Relaxed structures: P-4m2 InGaAs2(100) [zincblende (110)] on P42/mnm GeO2(110)

2 cells of InGaAs2(100) on 3 of GeO2(110), with [001] along [1-10]; the film is strained by +4.9% and +4.5% in the plane and −2.6% along its normal. The learned potential PET-MAD placed the film on the substrate, for up to three pairs of terminations. DFT then relaxed up to 6 Å on each side of the interface, with the rest of the substrate held and the rest of the film rigid, and the same atoms of each slab alone.

The interface (24 As, 12 Ga, 36 Ge, 12 In and 72 O atoms), relaxed in r2SCAN+rVV10:
156
Lattice="0 6.2219 0 -8.6258 0 0 0 0 56" pbc="T T F"
O -5.753 0.003 7.159
O -2.878 0.003 7.159
O -0.003 0.003 7.159
O -7.19 4.259 8.248
O -4.315 4.259 8.248
O -1.44 4.259 8.248
Ge -7.191 6.22 8.233
Ge -4.315 6.22 8.233
Ge -1.44 6.22 8.233
O -7.189 1.957 8.257
O -4.314 1.957 8.257
O -1.438 1.957 8.257
Ge -5.752 3.109 8.543
Ge -2.877 3.109 8.543
Ge -0.002 3.109 8.543
O -5.75 6.217 9.599
O -2.875 6.217 9.599
O 0 6.217 9.599
O -5.751 3.111 10.34
O -2.876 3.111 10.34
O -0.001 3.111 10.34
O -7.189 1.223 11.524
O -4.313 1.223 11.524
O -1.438 1.223 11.524
O -7.188 4.997 11.529
O -4.313 4.997 11.529
O -1.438 4.997 11.529
Ge -5.751 6.221 11.471
Ge -2.876 6.221 11.471
Ge 0 6.221 11.471
Ge -7.188 3.11 11.579
Ge -4.313 3.11 11.579
Ge -1.438 3.11 11.579
O -5.751 3.111 12.736
O -2.875 3.111 12.736
O 0 3.111 12.736
O -5.751 0 13.427
O -2.875 0 13.427
O 0 0 13.427
Ge -7.188 0 14.637
Ge -4.313 0 14.637
Ge -1.438 0 14.637
O -7.188 1.901 14.637
O -4.313 1.901 14.637
O -1.438 1.901 14.637
Ge -5.751 3.111 14.637
Ge -2.875 3.111 14.637
Ge 0 3.111 14.637
O -7.188 4.321 14.637
O -4.313 4.321 14.637
O -1.438 4.321 14.637
O -5.751 0 15.847
O -2.875 0 15.847
O 0 0 15.847
O -5.751 3.111 16.538
O -2.875 3.111 16.538
O 0 3.111 16.538
Ge -5.751 0 17.748
Ge -2.875 0 17.748
Ge 0 0 17.748
O -7.188 1.21 17.748
O -4.313 1.21 17.748
O -1.438 1.21 17.748
Ge -7.188 3.111 17.748
Ge -4.313 3.111 17.748
Ge -1.438 3.111 17.748
O -7.188 5.012 17.748
O -4.313 5.012 17.748
O -1.438 5.012 17.748
O -5.751 3.111 18.958
O -2.875 3.111 18.958
O 0 3.111 18.958
O -5.751 0 19.649
O -2.875 0 19.649
O 0 0 19.649
O -7.184 4.317 20.834
O -4.318 4.324 20.845
O -1.436 4.32 20.831
Ge -7.165 6.215 20.804
Ge -1.468 6.218 20.824
O -7.191 1.897 20.879
O -4.317 1.897 20.871
O -1.43 1.898 20.866
Ge -5.752 3.114 20.877
Ge -2.874 3.114 20.862
Ge 0.001 3.118 20.87
Ge -4.306 6.218 20.906
O -8.624 6.17 21.976
O -5.766 6.189 22.094
O -2.863 6.192 22.111
O -2.864 3.179 22.734
O -8.623 3.184 22.782
O -5.747 3.189 22.799
Ge -0.005 0.004 23.734
O -7.245 1.227 23.875
O -1.362 1.229 23.908
Ge -5.777 0.033 24.02
O -4.343 1.25 23.98
Ge -7.173 3.122 24.033
Ge -1.444 3.149 24.008
Ge -4.272 3.176 24.004
O -7.242 5.032 24.038
Ge -2.868 0.063 24.139
O -4.335 5.076 24.118
O -1.365 5.068 24.109
O -8.62 3.034 25.244
O -2.853 3.153 25.16
O -5.676 3.075 25.254
As -6.651 0.343 26.565
As -2.625 0.629 26.586
Ga -0.225 1.781 26.713
Ga -4.896 1.996 26.803
In -2.466 4.942 28.393
As -0.316 3.335 28.62
In -6.79 4.922 28.608
As -4.625 3.425 28.722
As -2.473 0.416 30.516
As -6.818 0.477 30.579
Ga -4.618 1.814 30.618
Ga -0.361 1.845 30.612
As -4.647 3.337 32.595
As -0.334 3.337 32.595
In -6.802 4.96 32.595
In -2.489 4.96 32.595
As -6.803 0.467 34.606
As -2.49 0.467 34.606
Ga -4.645 1.861 34.606
Ga -0.333 1.861 34.606
As -4.647 3.337 36.618
As -0.334 3.337 36.618
In -6.802 4.96 36.618
In -2.489 4.96 36.618
As -6.803 0.467 38.629
As -2.49 0.467 38.629
Ga -4.645 1.861 38.629
Ga -0.333 1.861 38.629
As -4.647 3.337 40.641
As -0.334 3.337 40.641
In -6.802 4.96 40.641
In -2.489 4.96 40.641
As -6.803 0.467 42.653
As -2.49 0.467 42.653
Ga -4.645 1.861 42.653
Ga -0.333 1.861 42.653
As -4.645 3.316 44.669
As -0.332 3.316 44.669
In -6.8 4.961 44.651
In -2.487 4.961 44.651
As -6.801 0.473 46.717
As -2.488 0.473 46.717
Ga -4.643 1.867 46.735
Ga -0.33 1.867 46.735
In -6.81 4.54 48.206
In -2.497 4.54 48.206
As -4.653 3.174 48.833
As -0.34 3.174 48.833

The strained slab of P-4m2 InGaAs2(100) [zincblende (110)] alone (24 As, 12 Ga and 12 In atoms), relaxed in r2SCAN+rVV10:
48
Lattice="0 6.2219 0 -8.6258 0 0 0 0 35.84" pbc="T T F"
As -6.824 0.388 6.663
As -2.511 0.387 6.662
Ga -4.668 1.464 7.409
Ga -0.355 1.464 7.408
In -6.823 4.992 8.791
In -2.51 4.992 8.791
As -4.666 3.39 8.938
As -0.353 3.39 8.938
As -6.822 0.454 10.887
As -2.509 0.454 10.887
Ga -4.665 1.865 10.943
Ga -0.353 1.865 10.943
As -4.667 3.352 12.934
As -0.354 3.352 12.934
In -6.822 4.975 12.934
In -2.509 4.975 12.934
As -6.823 0.482 14.945
As -2.51 0.482 14.945
Ga -4.665 1.877 14.945
Ga -0.353 1.877 14.945
As -4.667 3.352 16.957
As -0.354 3.352 16.957
In -6.822 4.975 16.957
In -2.509 4.975 16.957
As -6.823 0.482 18.968
As -2.51 0.482 18.968
Ga -4.665 1.877 18.968
Ga -0.353 1.877 18.968
As -4.667 3.352 20.98
As -0.354 3.352 20.98
In -6.822 4.975 20.98
In -2.509 4.975 20.98
As -6.823 0.482 22.991
As -2.51 0.482 22.991
Ga -4.665 1.877 22.991
Ga -0.353 1.877 22.991
As -4.665 3.331 25.008
As -0.352 3.331 25.008
In -6.82 4.976 24.99
In -2.507 4.976 24.99
As -6.821 0.489 27.056
As -2.509 0.489 27.056
Ga -4.663 1.882 27.073
Ga -0.35 1.882 27.073
In -6.83 4.555 28.545
In -2.517 4.555 28.545
As -4.673 3.188 29.172
As -0.36 3.188 29.172

The strained slab of P-4m2 InGaAs2(100) [zincblende (110)] alone (24 As, 12 Ga and 12 In atoms), relaxed in r2SCAN+rVV10:
48
Lattice="0 6.2219 0 -8.6258 0 0 0 0 35.84" pbc="T T F"
As -5.079 0.18 6.681
As -0.766 0.18 6.681
In -7.236 1.539 7.298
In -2.923 1.539 7.298
As -7.233 3.703 8.772
As -2.92 3.703 8.772
Ga -5.077 5.1 8.775
Ga -0.764 5.1 8.775
As -5.076 0.321 10.837
As -0.763 0.321 10.836
In -7.233 1.961 10.836
In -2.92 1.961 10.836
As -7.233 3.689 12.848
As -2.92 3.689 12.848
Ga -5.076 5.083 12.848
Ga -0.763 5.083 12.848
As -5.077 0.337 14.859
As -0.764 0.337 14.859
In -7.232 1.96 14.859
In -2.92 1.96 14.859
As -7.233 3.689 16.871
As -2.92 3.689 16.871
Ga -5.076 5.083 16.871
Ga -0.763 5.083 16.871
As -5.077 0.337 18.883
As -0.764 0.337 18.883
In -7.232 1.96 18.882
In -2.92 1.96 18.882
As -7.233 3.689 20.894
As -2.92 3.689 20.894
Ga -5.076 5.083 20.894
Ga -0.763 5.083 20.894
As -5.077 0.337 22.905
As -0.764 0.337 22.905
In -7.232 1.96 22.905
In -2.92 1.96 22.905
As -7.231 3.656 24.947
As -2.918 3.656 24.947
Ga -5.074 5.069 24.898
Ga -0.761 5.069 24.898
As -5.076 0.364 26.897
As -0.763 0.364 26.897
In -7.23 1.972 27.045
In -2.917 1.972 27.045
Ga -5.079 4.688 28.447
Ga -0.766 4.688 28.447
As -7.237 3.589 29.171
As -2.924 3.589 29.171
